Relaxed surfaces of V2Mo2O11 (P-1)

Miller indices refer to the conventional cell with roughly a = 3.7 Å, b = 4.2 Å, c = 13.2 Å, alpha = 90.0°, beta = 98.1°, gamma = 90.0°. A slab's termination, or an adsorbate's site, needn't be the most stable one. Unless it was free, the lattice is the bulk crystal's, which may come from another functional.

A (010) slab (6 Mo, 33 O and 6 V atoms), relaxed in r2SCAN+U:
45
Lattice="3.7251 0 0 -1.8276 13.0158 0 0 0 27.0379" pbc="T T F"
O 1.914 7.622 7.212
O -0.128 1.762 7.256
V 1.911 7.634 8.772
Mo -0.156 1.838 8.916
O 0.03 3.734 9.171
O 0.055 7.264 9.172
O 1.93 9.375 9.195
O 1.816 1.841 9.311
O 1.919 5.743 9.326
O -1.8 12.948 9.294
O 0.143 11.14 9.357
V 0.071 5.403 9.747
Mo 2.139 11.168 9.773
O 0.074 5.342 11.321
O -0.069 1.827 11.419
O 1.95 7.711 11.504
O 2.092 11.142 11.469
Mo -0.127 1.849 13.116
V 1.951 7.645 13.08
O 0.086 0.012 13.519
O 1.863 1.867 13.476
O 0.084 3.697 13.466
O 0.102 7.29 13.465
O 1.967 5.751 13.573
O 1.986 9.344 13.572
O 0.206 11.174 13.562
Mo -1.529 11.191 13.922
V 0.118 5.396 13.958
O 0.12 5.33 15.534
O -0.023 1.898 15.569
O 2.138 11.214 15.618
O 1.995 7.699 15.717
Mo -0.07 1.873 17.265
V 1.998 7.638 17.291
O 0.144 0.092 17.744
O 1.926 1.9 17.681
O 0.151 7.297 17.712
O 0.253 11.2 17.727
O 0.139 3.666 17.843
O 2.014 5.777 17.866
O 2.04 9.307 17.867
Mo -1.5 11.202 18.122
V 0.158 5.406 18.266
O 0.155 5.418 19.826
O -1.528 11.278 19.782
